Relaxed structures from a DFT study of these cases:
- the reaction O-H* + Hf(NMe2)4 → O-Hf(NMe2)3* + HNMe2 (with further changes of bonds; Hf(NMe2)4 = tetrakis(dimethylamido)hafnium) on TiN(111), with a full layer of O in the places of the next N, and H on one O in three
- tetrakis(dimethylamido)hafnium adsorbed on TiN(111), with a full layer of O in the places of the next N, and H on one O in three

They can include metastable forms and reference structures, such as a clean host or a free molecule. Learned potentials proposed many of the starting structures, and made any amorphous part.

A slab (C8H28HfN40O24Ti48), relaxed in r2SCAN+rVV10 with the first 48 atoms held:
149
Lattice="10.3475 0 0 -5.1737 8.9612 0 0 0 32.5" pbc="T T F"
O 1.725 0 6
O 6.898 0 6
O -0.862 1.494 6
O 4.312 1.494 6
O 1.725 2.987 6
O 6.898 2.987 6
O -0.862 4.481 6
O 4.312 4.481 6
O -3.449 5.974 6
O 1.725 5.974 6
O -0.862 7.468 6
O 4.312 7.468 6
Ti 3.449 0 6.95
Ti 8.623 0 6.95
Ti 0.862 1.494 6.95
Ti 6.036 1.494 6.95
Ti -1.725 2.987 6.95
Ti 3.449 2.987 6.95
Ti 0.862 4.481 6.95
Ti 6.036 4.481 6.95
Ti -1.725 5.974 6.95
Ti 3.449 5.974 6.95
Ti -4.312 7.468 6.95
Ti 0.862 7.468 6.95
N 0 0 8.17
N 5.174 0 8.17
N 2.587 1.494 8.17
N 7.761 1.494 8.17
N 0 2.987 8.17
N 5.174 2.987 8.17
N -2.587 4.481 8.17
N 2.587 4.481 8.17
N 0 5.974 8.17
N 5.174 5.974 8.17
N -2.587 7.468 8.17
N 2.587 7.468 8.17
Ti 1.725 0 9.389
Ti 6.898 0 9.389
Ti -0.862 1.494 9.389
Ti 4.312 1.494 9.389
Ti 1.725 2.987 9.389
Ti 6.898 2.987 9.389
Ti -0.862 4.481 9.389
Ti 4.312 4.481 9.389
Ti -3.449 5.974 9.389
Ti 1.725 5.974 9.389
Ti -0.862 7.468 9.389
Ti 4.312 7.468 9.389
N 8.623 0 10.612
N 0.863 1.496 10.615
N 6.032 1.495 10.608
N -1.724 2.987 10.61
N 3.448 2.986 10.612
N 0.863 4.476 10.613
N 6.033 4.477 10.608
N -1.724 5.975 10.612
N 3.449 5.977 10.614
N -4.307 7.469 10.615
N 0.866 7.465 10.617
N -1.726 8.956 10.615
Ti 5.181 0.005 11.843
Ti 2.593 1.488 11.838
Ti 7.756 1.489 11.822
Ti 5.164 2.985 11.842
Ti -2.589 4.488 11.817
Ti 2.589 4.484 11.836
Ti 0 5.971 11.841
Ti 5.184 5.97 11.841
Ti -2.578 7.459 11.848
Ti 2.597 7.473 11.841
Ti 5.173 8.956 11.84
Ti -0.017 2.988 11.851
N 6.9 2.984 13.043
N 4.31 4.468 13.049
N -0.849 1.494 13.052
N 4.314 1.502 13.058
N 1.737 2.988 13.078
N -0.847 4.478 13.055
N -3.446 5.985 13.065
N 1.717 5.969 13.075
N -0.886 7.455 13.071
N 4.288 7.481 13.07
N -3.453 8.96 13.076
N 1.727 8.95 13.07
Ti 3.479 0.065 14.241
Ti 6.031 1.462 14.244
Ti 8.623 2.985 14.212
Ti 6.035 4.509 14.204
Ti -1.711 5.883 14.245
Ti 3.482 5.916 14.217
Ti 0.769 7.447 14.244
Ti 5.942 7.478 14.247
Ti 8.633 0.1 14.255
Ti 0.886 1.491 14.306
Ti 3.46 2.979 14.283
Ti 0.885 4.475 14.325
O 0.003 8.948 15.241
O 10.337 0.014 15.271
O 2.596 1.488 15.28
O 7.699 1.575 15.343
O -0.005 2.981 15.261
O 2.607 4.487 15.281
O -0.003 5.956 15.275
O 5.175 5.966 15.255
O 5.31 2.989 15.422
O 7.706 4.393 15.412
O -2.595 7.464 15.37
O 2.581 7.471 15.375
H -2.576 7.444 16.334
H 2.58 7.432 16.336
H 4.278 4.572 16.623
H -0.986 2.357 16.701
Hf 6.735 3.272 17.11
H -1.537 5.727 17.143
H 4.574 0.988 17.162
H 8.112 0.376 17.527
N 8.936 2.313 17.63
H 3.324 2.734 17.579
N 4.546 4.447 17.595
H 9.885 0.414 17.694
H 5.313 6.401 17.772
H 3.541 6.278 17.93
C 8.948 0.883 18.006
H -0.233 4.009 18.008
C 5.034 0.836 18.134
C -2.023 5.842 18.111
H 0.296 8.783 18.132
C 3.481 3.622 18.186
H 2.537 4.179 18.222
C 4.5 5.797 18.17
H -2.514 6.838 18.161
N 6.041 1.841 18.419
N 7.383 4.783 18.377
C -0.461 3.054 18.476
H 0.474 2.492 18.584
H 4.242 0.843 18.9
H -1.226 5.883 18.871
H 8.843 0.793 19.085
H 3.766 3.323 19.196
H 4.575 5.744 19.254
H -0.888 3.231 19.464
C 6.505 1.659 19.778
C 6.955 4.881 19.757
H 6.796 0.614 19.966
H 7.364 2.291 20.005
H 6.113 4.221 19.969
H 6.648 5.907 20.01
H 5.712 1.897 20.506
H -2.579 4.621 20.457

A slab (C8H28HfN40O24Ti48), relaxed in r2SCAN+rVV10 with the first 48 atoms held:
149
Lattice="10.3475 0 0 -5.1737 8.9612 0 0 0 32.5" pbc="T T F"
O 1.725 0 6
O 6.898 0 6
O -0.862 1.494 6
O 4.312 1.494 6
O 1.725 2.987 6
O 6.898 2.987 6
O -0.862 4.481 6
O 4.312 4.481 6
O -3.449 5.974 6
O 1.725 5.974 6
O -0.862 7.468 6
O 4.312 7.468 6
Ti 3.449 0 6.95
Ti 8.623 0 6.95
Ti 0.862 1.494 6.95
Ti 6.036 1.494 6.95
Ti -1.725 2.987 6.95
Ti 3.449 2.987 6.95
Ti 0.862 4.481 6.95
Ti 6.036 4.481 6.95
Ti -1.725 5.974 6.95
Ti 3.449 5.974 6.95
Ti -4.312 7.468 6.95
Ti 0.862 7.468 6.95
N 0 0 8.17
N 5.174 0 8.17
N 2.587 1.494 8.17
N 7.761 1.494 8.17
N 0 2.987 8.17
N 5.174 2.987 8.17
N -2.587 4.481 8.17
N 2.587 4.481 8.17
N 0 5.974 8.17
N 5.174 5.974 8.17
N -2.587 7.468 8.17
N 2.587 7.468 8.17
Ti 1.725 0 9.389
Ti 6.898 0 9.389
Ti -0.862 1.494 9.389
Ti 4.312 1.494 9.389
Ti 1.725 2.987 9.389
Ti 6.898 2.987 9.389
Ti -0.862 4.481 9.389
Ti 4.312 4.481 9.389
Ti -3.449 5.974 9.389
Ti 1.725 5.974 9.389
Ti -0.862 7.468 9.389
Ti 4.312 7.468 9.389
N 0.863 1.491 10.61
N 6.035 1.498 10.612
N -1.721 2.985 10.612
N 3.449 2.986 10.611
N 0.86 4.479 10.611
N 6.033 4.478 10.615
N -1.724 5.975 10.612
N 3.444 5.977 10.615
N -4.31 7.465 10.612
N 0.865 7.471 10.613
N -1.726 8.959 10.612
N 3.45 8.958 10.614
Ti 5.173 0.006 11.84
Ti 2.589 1.493 11.819
Ti 7.752 1.488 11.832
Ti 2.589 4.478 11.838
Ti 7.758 4.476 11.824
Ti 0.009 5.977 11.826
Ti 5.165 5.978 11.832
Ti -5.169 8.96 11.838
Ti 0.011 2.977 11.85
Ti 5.16 2.987 11.853
Ti -2.589 7.466 11.856
Ti 2.581 7.474 11.852
N 1.72 0.005 13.062
N -0.862 1.503 13.056
N 4.31 1.493 13.064
N 1.716 2.987 13.051
N 6.9 2.984 13.07
N -0.869 4.486 13.06
N 4.318 4.468 13.062
N -3.449 5.978 13.059
N 1.728 5.98 13.075
N -0.87 7.464 13.053
N 4.307 7.463 13.078
N 1.735 8.943 13.073
Ti 3.466 0.007 14.226
Ti 8.679 0.065 14.248
Ti 6.08 1.425 14.234
Ti 0.855 1.473 14.248
Ti 3.387 2.995 14.21
Ti 6.082 4.542 14.249
Ti 8.606 2.988 14.288
Ti 0.862 4.516 14.253
Ti 3.481 5.885 14.25
Ti -1.716 5.956 14.283
Ti 0.771 7.476 14.253
Ti 6.007 7.461 14.272
O 0.003 2.998 15.244
O -2.585 7.462 15.25
O 0.011 0.001 15.301
O 5.155 0.011 15.307
O 7.763 1.495 15.28
O 5.175 2.977 15.299
O -2.584 4.476 15.282
O 2.578 4.458 15.307
O -0.002 5.972 15.286
O 5.171 5.972 15.282
O 2.586 7.465 15.386
O 2.58 1.496 15.537
H 4.956 2.807 16.263
H 2.593 7.477 16.346
H 0.739 3.048 16.607
H -2.403 8.065 16.62
H 6.606 2.031 17.523
H -3.848 6.762 17.532
H -0.529 1.377 17.622
Hf 2.782 1.624 17.643
N 0.946 2.892 17.631
H 5.834 4.281 17.642
H 4.123 4.635 17.558
N -2.461 8.342 17.646
H -4.584 8.351 17.628
H -0.438 7.783 17.737
N 4.585 2.593 17.816
H -1.151 3.017 17.756
H 2.06 4.669 17.754
H 5.531 0.707 17.911
H 0.336 4.87 18.028
C -3.765 7.74 18.016
C 5.742 1.754 18.141
C -0.352 2.348 18.09
C 4.858 4.009 18.064
C 1.19 4.217 18.229
H -1.566 6.531 18.246
C -1.36 7.605 18.292
H 4.868 4.247 19.137
H -3.84 7.629 19.095
H 6.019 1.833 19.2
H -0.367 2.267 19.175
H 1.349 4.116 19.304
H -1.252 7.918 19.333
N 2.551 1.522 19.728
H 0.688 0.518 19.822
H 4.314 2.57 20.228
C 1.464 0.914 20.472
C 3.471 2.079 20.703
H 1.82 0.087 21.109
H 0.988 1.642 21.15
H 2.969 2.818 21.349
H 3.867 1.3 21.376

A slab (C8H28HfN40O24Ti48), relaxed in r2SCAN+rVV10 with the first 48 atoms held:
149
Lattice="10.3475 0 0 -5.1737 8.9612 0 0 0 32.5" pbc="T T F"
O 1.725 0 6
O 6.898 0 6
O -0.862 1.494 6
O 4.312 1.494 6
O 1.725 2.987 6
O 6.898 2.987 6
O -0.862 4.481 6
O 4.312 4.481 6
O -3.449 5.974 6
O 1.725 5.974 6
O -0.862 7.468 6
O 4.312 7.468 6
Ti 3.449 0 6.95
Ti 8.623 0 6.95
Ti 0.862 1.494 6.95
Ti 6.036 1.494 6.95
Ti -1.725 2.987 6.95
Ti 3.449 2.987 6.95
Ti 0.862 4.481 6.95
Ti 6.036 4.481 6.95
Ti -1.725 5.974 6.95
Ti 3.449 5.974 6.95
Ti -4.312 7.468 6.95
Ti 0.862 7.468 6.95
N 0 0 8.17
N 5.174 0 8.17
N 2.587 1.494 8.17
N 7.761 1.494 8.17
N 0 2.987 8.17
N 5.174 2.987 8.17
N -2.587 4.481 8.17
N 2.587 4.481 8.17
N 0 5.974 8.17
N 5.174 5.974 8.17
N -2.587 7.468 8.17
N 2.587 7.468 8.17
Ti 1.725 0 9.389
Ti 6.898 0 9.389
Ti -0.862 1.494 9.389
Ti 4.312 1.494 9.389
Ti 1.725 2.987 9.389
Ti 6.898 2.987 9.389
Ti -0.862 4.481 9.389
Ti 4.312 4.481 9.389
Ti -3.449 5.974 9.389
Ti 1.725 5.974 9.389
Ti -0.862 7.468 9.389
Ti 4.312 7.468 9.389
N 3.449 0 10.611
N 0.861 1.495 10.612
N 6.037 1.495 10.612
N -1.724 2.987 10.612
N 3.447 2.986 10.61
N 0.859 4.48 10.61
N 6.032 4.478 10.612
N -1.726 5.978 10.614
N 3.446 5.974 10.615
N -4.307 7.466 10.613
N 0.868 7.47 10.615
N 3.451 8.957 10.613
Ti 2.583 1.488 11.818
Ti 7.759 1.483 11.826
Ti 5.161 2.983 11.849
Ti 2.583 4.475 11.835
Ti 7.757 4.483 11.824
Ti 0.005 5.977 11.832
Ti 5.171 5.982 11.833
Ti 2.596 7.468 11.849
Ti -5.167 8.957 11.842
Ti -0.003 8.959 11.838
Ti 0.002 2.987 11.854
Ti -2.58 7.48 11.853
N -0.86 1.5 13.052
N 4.315 1.496 13.053
N 1.729 2.987 13.06
N 6.903 2.987 13.06
N -0.86 4.477 13.059
N 4.319 4.473 13.054
N 1.723 5.979 13.075
N 6.895 5.97 13.069
N -0.877 7.465 13.062
N 4.292 7.466 13.073
N -3.447 8.96 13.065
N 1.728 8.953 13.076
Ti 3.485 0.037 14.216
Ti 0.856 1.472 14.225
Ti 3.434 3.001 14.237
Ti 3.478 5.891 14.243
Ti 5.965 7.459 14.231
Ti 8.678 0.07 14.253
Ti 6.067 1.475 14.261
Ti 8.602 2.989 14.275
Ti 0.869 4.511 14.273
Ti 6.045 4.487 14.292
Ti -1.697 5.908 14.256
Ti 0.77 7.483 14.251
O 5.177 2.974 15.247
O 0.023 0.008 15.313
O 5.163 0.016 15.302
O 7.761 1.491 15.281
O 0 2.993 15.256
O 2.576 4.466 15.298
O 7.753 4.475 15.281
O 0 5.974 15.281
O 5.169 5.964 15.273
O -2.586 7.463 15.305
O 2.585 7.465 15.386
O 2.592 1.495 15.543
H 2.567 7.436 16.346
H -2.655 7.725 16.299
H 4.695 2.348 16.609
H 0.398 2.679 16.627
H 3.772 4.215 17.241
H 9.49 0.884 17.544
H 6.376 6.375 17.489
H 5.427 7.844 17.532
H 5.807 0.688 17.562
Hf 2.426 1.252 17.611
N 4.437 2.262 17.623
H 8.8 2.495 17.648
N 0.554 2.447 17.671
N -2.847 8.141 17.759
H 5.384 4.128 17.939
H 1.6 4.264 17.877
H -1.557 6.482 17.909
C -0.751 1.853 18.033
C 4.378 3.701 17.99
C -4.057 7.35 17.983
H -0.146 4.397 18.059
H -0.765 8.036 18.086
C 5.585 1.537 18.21
H 6.463 2.189 18.217
C 0.721 3.773 18.297
C -1.675 7.487 18.337
H 3.959 3.855 18.981
H -0.845 1.754 19.115
H 6.109 7.186 19.054
H 5.372 1.192 19.22
H 0.832 3.673 19.378
H -1.751 7.406 19.429
H 0.844 0.373 19.553
N 2.64 1.506 19.676
C 1.503 0.839 20.291
H 4.343 2.542 20.37
C 3.423 2.094 20.734
H 0.881 1.539 20.872
H 1.821 0.038 20.977
H 2.863 2.878 21.273
H 3.703 1.34 21.487

A slab (C6H21HfN39O24Ti48), relaxed in r2SCAN+rVV10 with the first 48 atoms held:
139
Lattice="10.3475 0 0 -5.1737 8.9612 0 0 0 32.5" pbc="T T F"
O 1.725 0 6
O 6.898 0 6
O -0.862 1.494 6
O 4.311 1.494 6
O 1.725 2.987 6
O 6.898 2.987 6
O -0.862 4.481 6
O 4.311 4.481 6
O -3.449 5.974 6
O 1.725 5.974 6
O -0.862 7.468 6
O 4.312 7.468 6
Ti 3.449 0 6.95
Ti 8.623 0 6.95
Ti 0.862 1.494 6.95
Ti 6.036 1.494 6.95
Ti -1.725 2.987 6.95
Ti 3.449 2.987 6.95
Ti 0.862 4.481 6.95
Ti 6.036 4.481 6.95
Ti -1.725 5.974 6.95
Ti 3.449 5.974 6.95
Ti -4.311 7.468 6.95
Ti 0.862 7.468 6.95
N 0 0 8.17
N 5.174 0 8.17
N 2.587 1.494 8.17
N 7.761 1.494 8.17
N 0 2.987 8.17
N 5.174 2.987 8.17
N -2.587 4.481 8.17
N 2.587 4.481 8.17
N 0 5.974 8.17
N 5.174 5.974 8.17
N -2.587 7.468 8.17
N 2.587 7.468 8.17
Ti 1.725 0 9.389
Ti 6.898 0 9.389
Ti -0.862 1.494 9.389
Ti 4.311 1.494 9.389
Ti 1.725 2.987 9.389
Ti 6.898 2.987 9.389
Ti -0.862 4.481 9.389
Ti 4.311 4.481 9.389
Ti -3.449 5.974 9.389
Ti 1.725 5.974 9.389
Ti -0.862 7.468 9.389
Ti 4.312 7.468 9.389
N 0.862 1.494 10.621
N 6.036 1.5 10.61
N -1.718 2.985 10.617
N 3.456 2.988 10.617
N 0.863 4.472 10.61
N 6.036 4.48 10.621
N -1.732 5.975 10.607
N 3.45 5.973 10.611
N -4.312 7.467 10.614
N 0.86 7.467 10.602
N -1.732 8.959 10.607
N 3.449 8.96 10.611
Ti 5.171 0.009 11.811
Ti 2.598 1.492 11.843
Ti 7.761 1.498 11.843
Ti -2.572 4.479 11.846
Ti 2.588 4.474 11.844
Ti -0.005 5.961 11.809
Ti 5.16 5.974 11.838
Ti 2.578 7.467 11.826
Ti 5.163 8.96 11.839
Ti 0.01 2.993 11.855
Ti 5.185 2.981 11.852
Ti -2.593 7.467 11.855
N 6.921 0.01 13.027
N 1.748 5.961 13.027
N -0.887 7.466 13.026
N 4.314 1.494 13.081
N 9.483 1.493 13.081
N 1.707 2.985 13.076
N 6.881 2.986 13.075
N -0.86 4.479 13.08
N 4.311 4.477 13.082
N -3.446 5.983 13.068
N 4.311 7.466 13.081
N -3.449 8.949 13.067
Ti 0.838 7.468 14.073
Ti 6.06 1.413 14.24
Ti 0.884 4.557 14.232
Ti 3.457 0.017 14.275
Ti 8.64 0.004 14.291
Ti 0.9 1.419 14.251
Ti 3.357 3.001 14.26
Ti 8.532 2.97 14.255
Ti 6.077 4.551 14.251
Ti -1.711 5.953 14.277
Ti 3.472 5.965 14.296
Ti -4.3 7.467 14.323
O 2.598 1.487 15.277
O 7.754 1.482 15.264
O -2.575 4.483 15.276
O 2.583 4.493 15.262
O 5.167 5.977 15.275
O -2.571 7.466 15.272
O 5.164 8.955 15.276
O -0.005 2.985 15.387
O 5.175 2.983 15.378
O 0.062 6.077 15.385
O 2.472 7.452 15.378
O 0.039 8.866 15.353
H -0.014 2.951 16.349
H 5.212 2.987 16.34
H -1.726 7.428 16.774
Hf 1.013 7.471 16.941
H 1.271 4.387 17.135
H 8.809 0.798 17.551
H 6.93 2.24 17.576
H -1.265 5.323 17.704
N -1.198 7.424 17.663
H 3.514 0.506 17.768
N 6.826 0.168 17.922
H 5.297 1.594 17.892
H 3.478 8.048 17.941
C 8.26 0.083 18.178
C 6.352 1.507 18.16
C 1.521 4.64 18.162
N 1.564 6.077 18.34
C -1.564 6.162 18.332
H 2.499 4.18 18.369
C -1.7 8.588 18.412
H -2.647 6.114 18.485
H -2.743 8.432 18.707
H 0.79 4.173 18.845
H 8.495 0.285 19.234
H 6.445 1.787 19.221
H -1.054 6.091 19.293
H -1.095 8.755 19.305
C 1.926 6.378 19.713
H 1.897 7.45 19.9
H 2.933 6.007 19.954
H 1.233 5.891 20.418

A slab (C6H21HfN39O24Ti48), relaxed in r2SCAN+rVV10 with the first 48 atoms held:
139
Lattice="10.3475 0 0 -5.1737 8.9612 0 0 0 32.5" pbc="T T F"
O 1.725 0 6
O 6.898 0 6
O -0.862 1.494 6
O 4.312 1.494 6
O 1.725 2.987 6
O 6.898 2.987 6
O -0.862 4.481 6
O 4.312 4.481 6
O -3.449 5.974 6
O 1.725 5.974 6
O -0.862 7.468 6
O 4.312 7.468 6
Ti 3.449 0 6.95
Ti 8.623 0 6.95
Ti 0.862 1.494 6.95
Ti 6.036 1.494 6.95
Ti -1.725 2.987 6.95
Ti 3.449 2.987 6.95
Ti 0.862 4.481 6.95
Ti 6.036 4.481 6.95
Ti -1.725 5.974 6.95
Ti 3.449 5.974 6.95
Ti -4.312 7.468 6.95
Ti 0.862 7.468 6.95
N 0 0 8.169
N 5.174 0 8.169
N 2.587 1.494 8.169
N 7.761 1.494 8.169
N 0 2.987 8.169
N 5.174 2.987 8.169
N -2.587 4.481 8.169
N 2.587 4.481 8.169
N 0 5.974 8.169
N 5.174 5.974 8.169
N -2.587 7.468 8.169
N 2.587 7.468 8.169
Ti 1.725 0 9.389
Ti 6.898 0 9.389
Ti -0.862 1.494 9.389
Ti 4.312 1.494 9.389
Ti 1.725 2.987 9.389
Ti 6.898 2.987 9.389
Ti -0.862 4.481 9.389
Ti 4.312 4.481 9.389
Ti -3.449 5.974 9.389
Ti 1.725 5.974 9.389
Ti -0.862 7.468 9.389
Ti 4.312 7.468 9.389
N 0.862 1.495 10.62
N 6.036 1.5 10.611
N -1.718 2.985 10.618
N 3.456 2.988 10.616
N 0.863 4.472 10.611
N 6.037 4.48 10.619
N -1.732 5.975 10.607
N 3.451 5.974 10.611
N -4.312 7.467 10.614
N 0.859 7.467 10.602
N -1.731 8.96 10.608
N 3.45 8.96 10.61
Ti 5.171 0.009 11.811
Ti 10.337 -0.001 11.839
Ti 2.597 1.493 11.844
Ti 7.76 1.497 11.844
Ti -2.572 4.479 11.846
Ti 2.589 4.475 11.844
Ti -0.006 5.96 11.808
Ti 5.16 5.974 11.838
Ti 2.578 7.467 11.825
Ti 0.011 2.993 11.856
Ti 5.185 2.982 11.851
Ti -2.592 7.467 11.855
N 6.92 0.009 13.028
N 1.748 5.962 13.025
N -0.887 7.466 13.026
N 4.313 1.495 13.08
N 9.483 1.493 13.082
N 1.707 2.987 13.077
N 6.881 2.985 13.075
N -0.861 4.479 13.08
N 4.311 4.477 13.082
N -3.445 5.984 13.068
N 4.311 7.466 13.08
N -3.448 8.949 13.067
Ti 0.838 7.466 14.074
Ti 6.06 1.412 14.241
Ti 0.882 4.558 14.231
Ti 6.078 4.551 14.25
Ti 3.455 0.018 14.276
Ti 8.64 0.004 14.291
Ti 0.9 1.418 14.253
Ti 3.358 3.003 14.258
Ti 8.532 2.969 14.255
Ti -1.711 5.951 14.279
Ti 3.472 5.965 14.297
Ti -4.3 7.468 14.322
O 2.599 1.487 15.278
O 7.753 1.481 15.264
O -2.574 4.483 15.277
O 2.583 4.494 15.261
O 5.167 5.977 15.275
O -2.57 7.466 15.272
O 5.164 8.955 15.276
O -0.004 2.986 15.387
O 5.175 2.984 15.377
O 0.061 6.077 15.387
O 2.471 7.451 15.379
O 0.037 8.866 15.353
H -0.012 2.957 16.349
H 5.216 2.987 16.339
H -1.729 7.423 16.778
Hf 1.01 7.471 16.942
H 1.315 4.383 17.139
H 8.803 0.801 17.56
H 6.927 2.242 17.573
H -1.269 5.324 17.72
N -1.201 7.424 17.666
H 3.504 0.505 17.756
N 6.818 0.172 17.92
H 5.29 1.597 17.873
H 3.47 8.051 17.953
C 8.25 0.087 18.185
C 6.342 1.511 18.153
C 1.537 4.642 18.172
N 1.564 6.08 18.344
C -1.564 6.167 18.345
H 2.514 4.191 18.404
C -1.703 8.594 18.408
H -2.647 6.12 18.502
H -2.744 8.437 18.709
H 0.796 4.172 18.84
H 8.479 0.291 19.242
H 6.424 1.793 19.214
H -1.051 6.1 19.305
H -1.094 8.771 19.296
C 1.914 6.388 19.72
H 1.87 7.46 19.906
H 2.925 6.03 19.968
H 1.223 5.893 20.421

A slab (C8H28HfN40O24Ti48), relaxed in r2SCAN+rVV10 with the first 48 atoms held:
149
Lattice="10.3475 0 0 -5.1737 8.9612 0 0 0 32.5" pbc="T T F"
O 1.725 0 6
O 6.898 0 6
O -0.862 1.494 6
O 4.311 1.494 6
O 1.725 2.987 6
O 6.898 2.987 6
O -0.862 4.481 6
O 4.311 4.481 6
O -3.449 5.974 6
O 1.725 5.974 6
O -0.862 7.468 6
O 4.312 7.468 6
Ti 3.449 0 6.95
Ti 8.623 0 6.95
Ti 0.862 1.494 6.95
Ti 6.036 1.494 6.95
Ti -1.725 2.987 6.95
Ti 3.449 2.987 6.95
Ti 0.862 4.481 6.95
Ti 6.036 4.481 6.95
Ti -1.725 5.974 6.95
Ti 3.449 5.974 6.95
Ti -4.311 7.468 6.95
Ti 0.862 7.468 6.95
N 0 0 8.17
N 5.174 0 8.17
N 2.587 1.494 8.17
N 7.761 1.494 8.17
N 0 2.987 8.17
N 5.174 2.987 8.17
N -2.587 4.481 8.17
N 2.587 4.481 8.17
N 0 5.974 8.17
N 5.174 5.974 8.17
N -2.587 7.468 8.17
N 2.587 7.468 8.17
Ti 1.725 0 9.389
Ti 6.898 0 9.389
Ti -0.862 1.494 9.389
Ti 4.311 1.494 9.389
Ti 1.725 2.987 9.389
Ti 6.898 2.987 9.389
Ti -0.862 4.481 9.389
Ti 4.311 4.481 9.389
Ti -3.449 5.974 9.389
Ti 1.725 5.974 9.389
Ti -0.862 7.468 9.389
Ti 4.312 7.468 9.389
N 8.624 0.002 10.61
N 0.86 1.495 10.612
N 6.038 1.496 10.615
N -1.724 2.989 10.611
N 3.451 2.983 10.614
N 0.862 4.479 10.612
N 6.031 4.476 10.615
N -1.728 5.976 10.615
N 3.446 5.974 10.611
N -4.312 7.467 10.612
N 0.866 7.469 10.612
N -1.726 8.956 10.612
Ti 5.166 0.003 11.833
Ti 2.586 1.485 11.84
Ti 7.764 1.491 11.838
Ti 2.596 4.475 11.826
Ti 7.753 4.475 11.833
Ti -0.003 5.976 11.824
Ti 5.175 5.974 11.839
Ti -5.171 8.959 11.819
Ti -0.002 2.987 11.855
Ti 5.167 2.981 11.852
Ti -2.601 7.469 11.853
Ti 2.597 7.476 11.851
N 4.322 1.509 13.073
N 9.48 1.486 13.062
N 1.717 2.988 13.053
N 6.893 2.989 13.078
N -0.862 4.474 13.059
N 4.315 4.472 13.076
N -3.442 5.985 13.062
N 1.718 5.966 13.059
N -0.861 7.468 13.07
N 4.302 7.466 13.051
N 1.724 8.949 13.055
N -3.45 8.959 13.064
Ti 8.615 0.015 14.247
Ti 3.492 0.065 14.234
Ti 6.093 1.424 14.247
Ti 0.88 1.483 14.224
Ti -1.68 5.911 14.247
Ti 5.974 7.457 14.209
Ti 3.359 2.976 14.252
Ti 8.594 2.992 14.273
Ti 0.87 4.497 14.284
Ti 6.067 4.567 14.252
Ti 3.45 5.935 14.252
Ti 0.848 7.464 14.287
O 2.591 7.452 15.245
O 2.568 1.479 15.308
O 7.773 1.49 15.301
O 0.001 2.989 15.251
O 2.584 4.478 15.286
O 7.756 4.478 15.283
O 0.004 5.975 15.283
O 5.164 5.992 15.309
O -2.586 7.474 15.301
O 0.003 8.956 15.28
O 5.174 2.985 15.386
O 5.165 8.955 15.536
H 5.185 2.973 16.346
H -2.805 7.644 16.265
H 0.178 2.395 16.616
H 3.333 7.402 16.608
H -1.134 8.376 17.517
H 7.238 0.13 17.597
N 0.13 2.114 17.643
H 8.356 2.117 17.646
H -1.248 3.703 17.565
H 6.672 5.838 17.6
N 3.53 7.567 17.631
Hf -4.977 8.836 17.641
H 2.158 2.654 17.717
H -1.957 6.16 17.656
H 1.431 7.456 17.716
H 4.614 5.772 17.762
N -3.169 7.876 17.817
H 2.997 0.778 17.855
C -1.166 2.717 18.034
H 2.89 5.605 18.061
C -2.921 6.458 18.087
C 2.227 8.12 18.067
C -1.993 8.696 18.122
H 1.046 3.916 18.236
C 3.759 6.245 18.243
C 1.243 2.841 18.28
H -1.23 2.813 19.116
H -2.902 6.238 19.162
H 2.191 8.199 19.151
H -1.721 8.643 19.184
H 1.357 2.527 19.32
H 3.932 6.356 19.315
N 5.137 8.939 19.726
H 8.428 0.944 19.816
H -3.408 7.963 20.231
C 9.203 0.55 20.468
C -4.274 8.416 20.704
H 9.537 1.372 21.124
H 3.56 8.762 21.128
H 5.601 7.654 21.345
H 1.26 0.248 21.38
